Relaxed structures from a DFT study of Si substituting for Al at the metastable form of the Σ5 (310)[001] symmetric tilt grain boundary in θ-CuAl2

They can include metastable forms and reference structures, such as a clean host or a free molecule. Learned potentials proposed many of the starting structures, and made any amorphous part.

A slab (Al111Cu56Si), relaxed in r2SCAN with the first 24 atoms held:
168
Lattice="9.5995 0 0 -2.3999 9.4891 0 0 0 39.15" pbc="T T F"
Al 1.202 6.825 18.48
Al 6.001 6.825 18.48
Al 1.202 3.579 18.765
Al 6.001 3.579 18.765
Cu 0.028 1.049 19.015
Cu 2.376 1.049 19.015
Cu 4.827 1.049 19.015
Cu 7.175 1.049 19.015
Al -1.198 5.928 19.406
Al 3.602 5.928 19.406
Al 3.602 2.924 19.927
Al 8.401 2.924 19.927
Al -1.198 8.62 20.423
Al 3.602 8.62 20.423
Al 1.202 2.212 21.069
Al 6.001 2.212 21.069
Al 3.602 0.432 21.234
Al 8.401 0.432 21.234
Cu 0.023 4.559 21.152
Cu 2.381 4.559 21.152
Cu 4.822 4.559 21.152
Cu 7.181 4.559 21.152
Al 1.202 6.794 21.172
Al 6.001 6.794 21.172
Al -1.208 6.905 6.515
Si 3.59 6.941 6.748
Al 1.181 7.215 7.521
Al 5.999 7.215 7.518
Cu 7.191 5.018 7.647
Cu -0.009 5.016 7.651
Cu 2.393 5.016 7.655
Cu 4.788 5.018 7.658
Al 1.191 2.913 8.117
Al 5.989 2.92 8.125
Al -1.198 9.011 8.103
Al 3.6 8.975 8.188
Al 3.589 3.437 9.244
Al 8.392 3.438 9.226
Al -1.209 6.548 9.288
Al 3.59 6.484 9.329
Cu -0.004 1.223 9.493
Cu 2.39 1.228 9.493
Cu 4.793 1.218 9.483
Cu 7.193 1.219 9.484
Al 1.179 8.52 9.829
Al 6.006 8.518 9.827
Al 1.18 5.289 9.91
Al 6.006 5.287 9.908
Al 1.194 2.855 11.064
Al 5.988 2.851 11.062
Al -1.209 9.165 11.139
Al 3.591 9.17 11.157
Cu 2.39 6.923 11.449
Cu 4.795 6.922 11.445
Cu -0.009 6.923 11.453
Cu 7.194 6.92 11.454
Al 8.396 4.653 11.649
Al 3.594 1.509 11.721
Al 8.394 1.511 11.716
Al 3.593 4.646 11.667
Al 1.192 8.573 12.943
Al 5.994 8.572 12.942
Al 1.188 5.342 13.041
Al 5.991 5.341 13.04
Cu -0.005 3.113 13.313
Cu 2.387 3.111 13.316
Cu 4.795 3.109 13.315
Cu 7.19 3.114 13.308
Al 1.194 0.873 13.556
Al 5.994 0.875 13.56
Al -1.203 7.138 13.669
Al 3.597 7.142 13.664
Al 3.588 1.52 14.893
Al 8.39 1.522 14.892
Al 3.595 4.736 14.895
Al 8.396 4.734 14.9
Cu -0.011 8.789 15.17
Cu 2.402 8.788 15.166
Cu 4.79 8.789 15.167
Cu 7.203 8.79 15.167
Al 1.198 6.548 15.453
Al 6 6.548 15.451
Al 1.199 3.382 15.563
Al 6 3.381 15.561
Al 1.2 0.957 16.747
Al 6 0.956 16.745
Al -1.203 7.302 16.874
Al 3.597 7.304 16.874
Cu -0.005 5.031 17.149
Cu 2.408 5.032 17.148
Cu 4.795 5.032 17.145
Al 3.606 2.718 17.245
Al 8.405 2.718 17.245
Cu 7.207 5.032 17.15
Al 1.201 9.154 17.331
Al 6 9.155 17.33
Al 3.602 2.856 22.685
Al 8.402 2.856 22.684
Al -1.196 6.096 22.71
Al 3.604 6.096 22.71
Cu 0.002 8.314 22.799
Cu 2.402 8.313 22.798
Cu 4.802 8.314 22.8
Cu 7.202 8.313 22.799
Al 1.2 0.98 23.332
Al 6 0.98 23.331
Al 1.198 4.269 23.367
Al 5.998 4.268 23.367
Al 3.601 0.33 24.54
Al 8.401 0.329 24.541
Al 1.202 6.722 24.466
Al 6.002 6.722 24.466
Cu 0 2.594 24.87
Cu 2.401 2.596 24.87
Cu 4.8 2.594 24.87
Cu 7.201 2.596 24.87
Al -1.203 4.851 25.119
Al 3.597 4.85 25.118
Al -1.2 8.04 25.105
Al 3.6 8.04 25.105
Al 1.204 0.94 26.384
Al 6.004 0.939 26.383
Al 1.199 4.173 26.489
Al 5.998 4.173 26.488
Cu -0.001 6.423 26.724
Cu 2.4 6.425 26.727
Cu 4.799 6.423 26.724
Cu 7.2 6.425 26.728
Al 1.198 8.656 26.968
Al 5.998 8.656 26.968
Al 3.603 2.337 27.085
Al 8.402 2.337 27.084
Al -1.199 4.764 28.263
Al 3.601 4.764 28.263
Al -1.195 7.96 28.38
Al 3.604 7.96 28.379
Cu 0.006 0.704 28.607
Cu 2.4 0.705 28.608
Cu 4.806 0.704 28.608
Cu 7.199 0.705 28.607
Al 1.2 2.942 28.88
Al 5.999 2.942 28.88
Al 1.198 6.119 28.971
Al 5.998 6.118 28.971
Al 1.205 8.569 30.133
Al 6.004 8.569 30.132
Al 3.6 2.261 30.179
Al 8.4 2.261 30.179
Cu -0.005 4.489 30.513
Cu 2.405 4.489 30.514
Cu 4.795 4.489 30.513
Cu 7.205 4.489 30.514
Al -1.201 6.721 30.801
Al 3.598 6.722 30.801
Al 1.202 0.363 30.867
Al 6.002 0.363 30.867
Al 1.205 2.787 32.01
Al 6.004 2.788 32.009
Al 1.2 6.12 31.968
Al 6 6.121 31.966
Cu 0.011 8.256 32.359
Cu 2.39 8.255 32.36
Cu 4.811 8.256 32.359
Cu 7.19 8.255 32.359
Al 3.604 0.936 32.568
Al 8.404 0.936 32.567
Al 3.604 3.658 32.63
Al 8.404 3.657 32.63

A slab (Al111Cu56Si), relaxed in r2SCAN with the first 24 atoms held:
168
Lattice="9.5995 0 0 -2.3999 9.4891 0 0 0 39.15" pbc="T T F"
Al 1.202 6.825 18.48
Al 6.001 6.825 18.48
Al 1.202 3.579 18.765
Al 6.001 3.579 18.765
Cu 0.028 1.049 19.015
Cu 2.376 1.049 19.015
Cu 4.827 1.049 19.015
Cu 7.175 1.049 19.015
Al -1.198 5.928 19.406
Al 3.602 5.928 19.406
Al 3.602 2.924 19.927
Al 8.401 2.924 19.927
Al -1.198 8.62 20.423
Al 3.602 8.62 20.423
Al 1.202 2.212 21.069
Al 6.001 2.212 21.069
Al 3.602 0.432 21.234
Al 8.401 0.432 21.234
Cu 0.023 4.559 21.152
Cu 2.381 4.559 21.152
Cu 4.822 4.559 21.152
Cu 7.181 4.559 21.152
Al 1.202 6.794 21.172
Al 6.001 6.794 21.172
Al -1.211 6.897 6.514
Al 3.589 6.896 6.514
Al 1.189 7.233 7.511
Al 5.988 7.232 7.511
Cu -0.01 5.016 7.655
Cu 2.39 5.016 7.651
Cu 4.789 5.016 7.655
Cu 7.189 5.016 7.651
Al 1.19 2.913 8.123
Al 5.989 2.913 8.123
Al -1.199 8.999 8.101
Al 3.6 8.999 8.101
Al 3.59 3.434 9.232
Al 8.389 3.434 9.232
Al -1.209 6.539 9.286
Al 3.59 6.539 9.286
Cu -0.005 1.215 9.485
Cu 2.39 1.218 9.486
Cu 4.795 1.215 9.485
Cu 7.19 1.218 9.486
Al 1.192 8.522 9.842
Al 5.992 8.522 9.841
Al 1.193 5.284 9.907
Al 5.993 5.284 9.907
Al 1.191 2.847 11.064
Al 5.991 2.847 11.064
Al -1.21 9.164 11.143
Al 3.59 9.163 11.144
Cu -0.007 6.919 11.446
Cu 2.393 6.918 11.448
Cu 4.792 6.918 11.447
Cu 7.193 6.918 11.448
Al 3.595 4.651 11.649
Al 8.395 4.651 11.649
Al 3.594 1.509 11.716
Al 8.393 1.509 11.716
Al 1.194 8.574 12.939
Al 5.993 8.574 12.94
Al 1.19 5.341 13.037
Al 5.99 5.341 13.037
Cu -0.006 3.112 13.313
Cu 2.389 3.114 13.31
Cu 4.794 3.112 13.313
Cu 7.188 3.114 13.31
Al 1.194 0.872 13.552
Al 5.994 0.872 13.553
Al -1.203 7.141 13.666
Al 3.597 7.141 13.666
Al 3.589 1.518 14.885
Al 8.389 1.519 14.885
Al 3.595 4.733 14.898
Al 8.395 4.733 14.897
Cu -0.01 8.789 15.168
Cu 2.402 8.789 15.167
Cu 4.79 8.789 15.169
Cu 7.202 8.789 15.167
Al 1.2 6.547 15.449
Al 5.999 6.547 15.449
Al 1.199 3.381 15.561
Al 5.999 3.381 15.561
Al 1.201 0.957 16.745
Al 6 0.956 16.745
Al -1.203 7.306 16.876
Al 3.597 7.305 16.875
Cu -0.005 5.032 17.147
Cu 2.408 5.032 17.148
Cu 4.795 5.032 17.146
Cu 7.207 5.032 17.149
Al 3.605 2.718 17.242
Al 8.405 2.717 17.242
Al 1.201 9.154 17.33
Al 6 9.154 17.331
Al 3.601 2.856 22.683
Al 8.4 2.856 22.684
Al -1.196 6.096 22.71
Al 3.603 6.096 22.711
Cu 0 8.315 22.799
Cu 2.4 8.313 22.801
Cu 4.801 8.314 22.802
Cu 7.201 8.313 22.798
Al 1.196 0.981 23.332
Al 5.997 0.98 23.33
Al 1.196 4.27 23.365
Al 5.996 4.268 23.364
Al 3.598 0.332 24.541
Al 8.398 0.332 24.54
Al 1.2 6.722 24.467
Al 5.997 6.722 24.467
Cu -0.004 2.598 24.87
Cu 2.396 2.599 24.866
Cu 4.796 2.597 24.868
Cu 7.197 2.599 24.87
Al -1.207 4.851 25.122
Al 3.593 4.851 25.122
Al -1.204 8.041 25.103
Al 3.597 8.038 25.108
Al 1.196 0.946 26.378
Al 6.002 0.943 26.378
Al 1.196 4.173 26.495
Al 5.994 4.172 26.496
Cu -0.006 6.427 26.72
Cu 2.397 6.423 26.734
Cu 4.794 6.42 26.732
Cu 7.194 6.428 26.723
Al 1.196 8.657 26.966
Al 5.99 8.659 26.965
Al 3.597 2.341 27.073
Al 8.397 2.348 27.083
Al -1.204 4.769 28.267
Al 3.597 4.754 28.272
Al -1.202 7.972 28.359
Al 3.6 7.967 28.376
Cu -0.001 0.711 28.599
Cu 2.392 0.711 28.6
Cu 4.803 0.709 28.601
Cu 7.195 0.712 28.6
Al 1.187 2.953 28.891
Al 6.002 2.954 28.889
Al 1.192 6.114 28.964
Al 5.995 6.118 28.967
Al 3.595 2.277 30.113
Al 1.199 8.572 30.119
Al 5.998 8.584 30.131
Al 8.395 2.27 30.177
Cu -0.01 4.507 30.531
Cu 4.785 4.499 30.55
Cu 7.198 4.506 30.534
Cu 2.407 4.5 30.55
Al 3.597 6.747 30.807
Al -1.21 6.754 30.776
Al 1.181 0.381 30.857
Al 6.011 0.372 30.861
Al 1.178 6.185 31.916
Al 6.011 6.184 31.924
Al 1.177 2.788 31.982
Al 6.018 2.784 31.981
Cu -0.006 8.276 32.35
Cu 2.39 8.271 32.358
Cu 4.808 8.279 32.367
Cu 7.185 8.285 32.359
Al 3.596 0.894 32.519
Si 3.599 3.39 32.47
Al 8.394 0.955 32.572
Al 8.396 3.656 32.642

A slab (Al111Cu56Si), relaxed in r2SCAN with the first 24 atoms held:
168
Lattice="9.5995 0 0 -2.3999 9.4891 0 0 0 39.15" pbc="T T F"
Al 1.202 6.825 18.48
Al 6.001 6.825 18.48
Al 1.202 3.579 18.765
Al 6.001 3.579 18.765
Cu 0.028 1.049 19.015
Cu 2.376 1.049 19.015
Cu 4.827 1.049 19.015
Cu 7.175 1.049 19.015
Al -1.198 5.928 19.406
Al 3.602 5.928 19.406
Al 3.602 2.924 19.927
Al 8.401 2.924 19.927
Al -1.198 8.62 20.423
Al 3.602 8.62 20.423
Al 1.202 2.212 21.069
Al 6.001 2.212 21.069
Al 3.602 0.432 21.234
Al 8.401 0.432 21.234
Cu 0.023 4.559 21.152
Cu 2.381 4.559 21.152
Cu 4.822 4.559 21.152
Cu 7.181 4.559 21.152
Al 1.202 6.794 21.172
Al 6.001 6.794 21.172
Al -1.263 6.921 6.552
Al 3.658 6.932 6.557
Si 6 7.096 7.494
Al 1.193 7.223 7.479
Cu -0.008 5.022 7.646
Cu 2.399 5.03 7.637
Cu 4.799 5.006 7.679
Cu 7.194 4.998 7.68
Al 1.201 2.916 8.123
Al 5.986 2.893 8.133
Al -1.054 9.029 8.109
Al 3.455 9.033 8.12
Al 8.398 3.405 9.219
Al 3.59 3.46 9.248
Al -1.188 6.555 9.285
Al 3.577 6.551 9.292
Cu -0.005 1.177 9.452
Cu 4.789 1.247 9.536
Cu 7.198 1.175 9.464
Cu 2.4 1.253 9.523
Al 5.995 8.429 9.64
Al 1.194 8.532 9.843
Al 1.198 5.271 9.904
Al 5.994 5.287 9.914
Al 1.175 2.838 11.065
Al 6.012 2.838 11.068
Al -1.236 9.148 11.114
Al 3.622 9.151 11.123
Cu -0.002 6.913 11.447
Cu 4.801 6.93 11.423
Cu 7.191 6.923 11.422
Cu 2.389 6.919 11.452
Al 8.399 4.643 11.642
Al 3.591 1.505 11.745
Al 8.4 1.504 11.708
Al 3.594 4.668 11.667
Al 1.194 8.563 12.946
Al 5.997 8.572 12.93
Al 5.996 5.351 13.033
Al 1.187 5.345 13.053
Cu -0.004 3.109 13.313
Cu 2.391 3.115 13.311
Cu 4.795 3.118 13.313
Cu 7.19 3.115 13.31
Al 1.195 0.866 13.539
Al 5.995 0.871 13.545
Al -1.207 7.144 13.655
Al 3.606 7.146 13.653
Al 3.59 1.517 14.887
Al 8.39 1.52 14.886
Al 3.595 4.74 14.898
Al 8.398 4.737 14.894
Cu -0.01 8.787 15.166
Cu 2.404 8.788 15.164
Cu 4.792 8.791 15.162
Cu 7.203 8.789 15.162
Al 6.001 6.547 15.444
Al 1.199 6.548 15.455
Al 1.201 3.385 15.559
Al 6 3.379 15.559
Al 1.201 0.956 16.743
Al 6 0.954 16.743
Al -1.204 7.303 16.87
Al 3.6 7.303 16.869
Cu -0.005 5.031 17.148
Cu 2.409 5.031 17.15
Cu 4.797 5.03 17.143
Cu 7.208 5.032 17.147
Al 3.605 2.716 17.242
Al 8.405 2.717 17.244
Al 1.201 9.154 17.329
Al 6 9.154 17.328
Al 3.602 2.856 22.685
Al 8.402 2.856 22.685
Al -1.196 6.096 22.71
Al 3.604 6.097 22.709
Cu 0.002 8.314 22.8
Cu 2.402 8.314 22.799
Cu 4.802 8.315 22.801
Cu 7.202 8.314 22.799
Al 1.2 0.981 23.332
Al 5.999 0.98 23.332
Al 1.198 4.269 23.367
Al 5.997 4.269 23.367
Al 3.601 0.33 24.541
Al 8.401 0.33 24.541
Al 1.202 6.723 24.467
Al 6.002 6.722 24.467
Cu -0.001 2.595 24.871
Cu 2.4 2.597 24.871
Cu 4.799 2.595 24.871
Cu 7.2 2.596 24.87
Al -1.203 4.852 25.119
Al 3.596 4.852 25.119
Al -1.201 8.04 25.106
Al 3.599 8.039 25.106
Al 1.204 0.941 26.385
Al 6.004 0.94 26.384
Al 1.198 4.174 26.49
Al 5.998 4.173 26.489
Cu -0.002 6.424 26.725
Cu 2.4 6.426 26.729
Cu 4.798 6.424 26.725
Cu 7.199 6.425 26.729
Al 1.198 8.657 26.97
Al 5.998 8.657 26.97
Al 3.602 2.338 27.085
Al 8.402 2.338 27.085
Al -1.199 4.765 28.265
Al 3.6 4.764 28.264
Al -1.196 7.962 28.38
Al 3.604 7.962 28.38
Cu 0.005 0.706 28.609
Cu 2.399 0.707 28.609
Cu 4.805 0.705 28.609
Cu 7.199 0.706 28.609
Al 1.198 2.944 28.882
Al 5.999 2.944 28.882
Al 1.197 6.119 28.972
Al 5.997 6.119 28.972
Al 1.204 8.571 30.134
Al 6.003 8.571 30.134
Al 3.599 2.263 30.181
Al 8.399 2.263 30.181
Cu -0.006 4.49 30.515
Cu 2.405 4.49 30.516
Cu 4.794 4.49 30.515
Cu 7.204 4.49 30.516
Al -1.202 6.723 30.802
Al 3.598 6.723 30.803
Al 1.201 0.365 30.869
Al 6.001 0.365 30.869
Al 1.204 2.79 32.012
Al 6.003 2.789 32.012
Al 1.199 6.122 31.968
Al 5.999 6.122 31.968
Cu 0.01 8.258 32.36
Cu 2.389 8.257 32.361
Cu 4.81 8.257 32.361
Cu 7.189 8.257 32.36
Al 3.602 0.938 32.569
Al 8.401 0.938 32.569
Al 3.603 3.659 32.632
Al 8.403 3.659 32.632

A slab (Al111Cu56Si), relaxed in r2SCAN with the first 24 atoms held:
168
Lattice="9.5995 0 0 -2.3999 9.4891 0 0 0 39.15" pbc="T T F"
Al 1.202 6.825 18.48
Al 6.001 6.825 18.48
Al 1.202 3.579 18.765
Al 6.001 3.579 18.765
Cu 0.028 1.049 19.015
Cu 2.376 1.049 19.015
Cu 4.827 1.049 19.015
Cu 7.175 1.049 19.015
Al -1.198 5.928 19.406
Al 3.602 5.928 19.406
Al 3.602 2.924 19.927
Al 8.401 2.924 19.927
Al -1.198 8.62 20.423
Al 3.602 8.62 20.423
Al 1.202 2.212 21.069
Al 6.001 2.212 21.069
Al 3.602 0.432 21.234
Al 8.401 0.432 21.234
Cu 0.023 4.559 21.152
Cu 2.381 4.559 21.152
Cu 4.822 4.559 21.152
Cu 7.181 4.559 21.152
Al 1.202 6.794 21.172
Al 6.001 6.794 21.172
Al -1.212 6.895 6.511
Al 3.588 6.894 6.511
Al 1.188 7.23 7.508
Al 5.987 7.23 7.508
Cu 2.389 5.014 7.649
Cu 7.189 5.014 7.649
Cu -0.011 5.014 7.653
Cu 4.788 5.014 7.652
Al 1.189 2.911 8.122
Al 5.989 2.911 8.122
Al -1.199 8.997 8.1
Al 3.601 8.996 8.1
Al 3.589 3.432 9.23
Al 8.389 3.432 9.23
Al -1.211 6.537 9.284
Al 3.589 6.537 9.284
Cu -0.005 1.213 9.484
Cu 2.39 1.216 9.485
Cu 4.795 1.213 9.483
Cu 7.19 1.216 9.484
Al 1.192 8.52 9.839
Al 5.992 8.52 9.838
Al 1.192 5.282 9.905
Al 5.991 5.282 9.905
Al 1.19 2.845 11.062
Al 5.99 2.845 11.062
Al -1.21 9.162 11.143
Al 3.59 9.162 11.142
Cu -0.008 6.917 11.445
Cu 2.392 6.916 11.447
Cu 4.792 6.917 11.445
Cu 7.192 6.916 11.447
Al 3.595 4.649 11.647
Al 8.394 4.649 11.647
Al 3.593 1.507 11.715
Al 8.393 1.507 11.715
Al 1.193 8.572 12.938
Al 5.993 8.572 12.938
Al 1.189 5.341 13.037
Al 5.989 5.341 13.037
Cu -0.006 3.111 13.312
Cu 2.388 3.113 13.309
Cu 4.793 3.111 13.312
Cu 7.188 3.113 13.309
Al 1.193 0.871 13.552
Al 5.994 0.87 13.551
Al -1.204 7.14 13.665
Al 3.596 7.14 13.665
Al 3.588 1.518 14.884
Al 8.388 1.518 14.884
Al 3.595 4.732 14.897
Al 8.395 4.732 14.897
Cu -0.01 8.788 15.167
Cu 2.402 8.788 15.166
Cu 4.79 8.788 15.168
Cu 7.202 8.788 15.166
Al 1.199 6.546 15.448
Al 5.999 6.546 15.449
Al 1.198 3.379 15.56
Al 5.999 3.38 15.559
Al 1.2 0.955 16.745
Al 6 0.956 16.744
Al -1.203 7.305 16.875
Al 3.596 7.304 16.874
Cu -0.005 5.031 17.146
Cu 2.408 5.032 17.148
Cu 4.795 5.031 17.146
Cu 7.207 5.032 17.148
Al 3.605 2.716 17.241
Al 8.405 2.717 17.241
Al 1.201 9.153 17.33
Al 6 9.153 17.33
Al 3.601 2.854 22.683
Al 8.401 2.856 22.684
Al -1.196 6.097 22.709
Al 3.603 6.097 22.709
Cu 0.001 8.315 22.803
Cu 2.401 8.313 22.8
Cu 4.802 8.314 22.801
Cu 7.201 8.313 22.802
Al 1.198 0.981 23.33
Al 5.997 0.979 23.333
Al 1.198 4.267 23.366
Al 5.997 4.27 23.366
Al 3.6 0.33 24.544
Al 8.398 0.331 24.541
Al 1.199 6.722 24.467
Al 6.002 6.724 24.468
Cu -0.003 2.594 24.869
Cu 2.398 2.594 24.87
Cu 4.795 2.596 24.869
Cu 7.199 2.599 24.866
Al -1.208 4.854 25.117
Al 3.596 4.852 25.118
Al -1.202 8.045 25.113
Al 3.597 8.039 25.104
Al 1.199 0.945 26.393
Al 6.002 0.941 26.375
Al 1.195 4.181 26.475
Al 5.996 4.175 26.482
Cu -0.006 6.426 26.725
Cu 2.398 6.427 26.725
Cu 4.797 6.425 26.727
Cu 7.195 6.426 26.734
Al 1.19 8.662 26.972
Al 6 8.662 26.973
Al 3.603 2.341 27.084
Al 8.395 2.337 27.081
Al -1.202 4.759 28.265
Al 3.597 4.763 28.267
Al -1.2 7.973 28.373
Al 3.601 7.963 28.373
Cu 0.006 0.717 28.628
Cu 2.39 0.719 28.628
Cu 4.805 0.705 28.597
Cu 7.192 0.706 28.598
Al 1.196 2.95 28.871
Al 5.996 2.955 28.875
Al 1.196 6.127 28.955
Al 5.993 6.11 28.975
Al 1.186 8.598 30.134
Al 6.01 8.589 30.132
Al 3.615 2.252 30.175
Al 8.38 2.256 30.175
Cu -0.005 4.496 30.508
Cu 2.397 4.492 30.511
Cu 4.792 4.485 30.544
Cu 7.205 4.49 30.54
Al -1.214 6.74 30.791
Al 3.602 6.712 30.789
Al 6.001 0.368 30.863
Al 1.193 0.545 30.951
Si 1.2 2.889 31.947
Al 1.177 6.195 31.899
Al 6.014 6.159 31.942
Al 6.003 2.805 32.038
Cu -0.001 8.33 32.331
Cu 7.189 8.318 32.332
Cu 2.401 8.233 32.351
Cu 4.796 8.225 32.35
Al 3.744 0.914 32.571
Al 8.256 0.91 32.567
Al 3.536 3.574 32.604
Al 8.466 3.578 32.608

A slab (Al111Cu56Si), relaxed in r2SCAN with the first 24 atoms held:
168
Lattice="9.5995 0 0 -2.3999 9.4891 0 0 0 39.15" pbc="T T F"
Al 1.202 6.825 18.48
Al 6.001 6.825 18.48
Al 1.202 3.579 18.765
Al 6.001 3.579 18.765
Cu 0.028 1.049 19.015
Cu 2.376 1.049 19.015
Cu 4.827 1.049 19.015
Cu 7.175 1.049 19.015
Al -1.198 5.928 19.406
Al 3.602 5.928 19.406
Al 3.602 2.924 19.927
Al 8.401 2.924 19.927
Al -1.198 8.62 20.423
Al 3.602 8.62 20.423
Al 1.202 2.212 21.069
Al 6.001 2.212 21.069
Al 3.602 0.432 21.234
Al 8.401 0.432 21.234
Cu 0.023 4.559 21.152
Cu 2.381 4.559 21.152
Cu 4.822 4.559 21.152
Cu 7.181 4.559 21.152
Al 1.202 6.794 21.172
Al 6.001 6.794 21.172
Al -1.209 6.896 6.507
Al 3.591 6.896 6.507
Al 1.191 7.231 7.505
Al 5.99 7.231 7.504
Cu -0.009 5.014 7.647
Cu 2.392 5.014 7.643
Cu 4.791 5.014 7.647
Cu 7.191 5.015 7.644
Al 1.191 2.911 8.116
Al 5.991 2.911 8.116
Al -1.198 8.998 8.095
Al 3.601 8.997 8.095
Al 3.591 3.433 9.226
Al 8.391 3.433 9.226
Al -1.208 6.538 9.28
Al 3.592 6.538 9.28
Cu -0.003 1.214 9.479
Cu 2.391 1.217 9.479
Cu 4.796 1.214 9.479
Cu 7.191 1.217 9.479
Al 1.194 8.521 9.835
Al 5.993 8.521 9.835
Al 1.194 5.283 9.9
Al 5.994 5.283 9.9
Al 1.192 2.847 11.058
Al 5.992 2.846 11.058
Al -1.209 9.163 11.138
Al 3.591 9.163 11.138
Cu -0.006 6.918 11.441
Cu 2.394 6.918 11.443
Cu 4.794 6.918 11.441
Cu 7.194 6.917 11.443
Al 3.596 4.65 11.644
Al 8.396 4.65 11.644
Al 3.595 1.508 11.711
Al 8.394 1.508 11.711
Al 1.195 8.573 12.935
Al 5.994 8.573 12.935
Al 1.191 5.342 13.033
Al 5.991 5.342 13.033
Cu -0.005 3.112 13.309
Cu 2.39 3.114 13.306
Cu 4.795 3.112 13.309
Cu 7.189 3.113 13.306
Al 1.195 0.871 13.549
Al 5.995 0.871 13.549
Al -1.202 7.141 13.661
Al 3.598 7.141 13.662
Al 3.589 1.519 14.882
Al 8.389 1.519 14.883
Al 3.596 4.734 14.895
Al 8.396 4.733 14.895
Cu -0.009 8.789 15.165
Cu 2.403 8.789 15.164
Cu 4.791 8.789 15.165
Cu 7.203 8.789 15.164
Al 1.2 6.546 15.447
Al 6 6.546 15.447
Al 1.2 3.381 15.557
Al 5.999 3.381 15.557
Al 1.201 0.956 16.744
Al 6 0.956 16.744
Al -1.202 7.304 16.872
Al 3.597 7.305 16.873
Cu -0.004 5.031 17.145
Cu 2.408 5.032 17.147
Cu 4.795 5.032 17.145
Cu 7.208 5.032 17.147
Al 3.606 2.717 17.241
Al 8.405 2.717 17.242
Al 1.201 9.153 17.328
Al 6.001 9.154 17.328
Al 3.602 2.856 22.686
Al 8.402 2.857 22.688
Al -1.195 6.097 22.708
Al 3.604 6.096 22.707
Cu 0.003 8.315 22.799
Cu 2.401 8.312 22.799
Cu 4.801 8.314 22.799
Cu 7.202 8.314 22.799
Al 1.2 0.982 23.33
Al 5.998 0.981 23.33
Al 1.197 4.264 23.367
Al 5.996 4.265 23.367
Al 3.6 0.33 24.538
Al 8.4 0.33 24.536
Al 1.2 6.719 24.464
Al 6 6.719 24.461
Cu -0.002 2.593 24.877
Cu 2.401 2.595 24.874
Cu 4.798 2.592 24.872
Cu 7.2 2.594 24.875
Al -1.203 4.847 25.118
Al 3.594 4.848 25.116
Al -1.2 8.039 25.104
Al 3.597 8.038 25.103
Al 1.206 0.94 26.383
Al 6.002 0.94 26.382
Al 1.199 4.17 26.494
Al 5.995 4.168 26.49
Cu -0.002 6.417 26.719
Cu 2.397 6.419 26.72
Cu 4.793 6.423 26.715
Cu 7.201 6.423 26.72
Al 1.199 8.652 26.967
Al 5.996 8.657 26.957
Al 3.605 2.354 27.094
Al 8.399 2.353 27.097
Al -1.202 4.775 28.291
Al 3.601 4.776 28.288
Al -1.183 7.957 28.37
Al 3.587 7.959 28.368
Cu 0.007 0.702 28.598
Cu 2.403 0.706 28.601
Cu 4.806 0.716 28.604
Cu 7.197 0.712 28.604
Al 1.199 2.949 28.893
Al 6.001 2.965 28.901
Al 5.996 6.092 28.921
Al 1.197 6.104 28.968
Al 1.209 8.57 30.123
Al 5.999 8.577 30.087
Al 3.602 2.268 30.175
Al 8.402 2.264 30.181
Cu 2.407 4.489 30.547
Cu -0.008 4.489 30.551
Cu 4.803 4.51 30.577
Cu 7.199 4.507 30.583
Al 1.207 0.337 30.844
Al -1.156 6.733 30.777
Al 3.556 6.734 30.774
Al 5.996 0.361 30.857
Si 5.999 6.345 31.605
Al 1.204 2.745 31.998
Al 5.999 2.755 32.038
Al 1.203 6.124 31.995
Cu 7.195 8.249 32.336
Cu 4.805 8.253 32.332
Cu 0.013 8.255 32.36
Cu 2.389 8.258 32.358
Al 3.594 0.924 32.555
Al 8.408 0.908 32.561
Al 3.59 3.595 32.645
Al 8.412 3.582 32.654
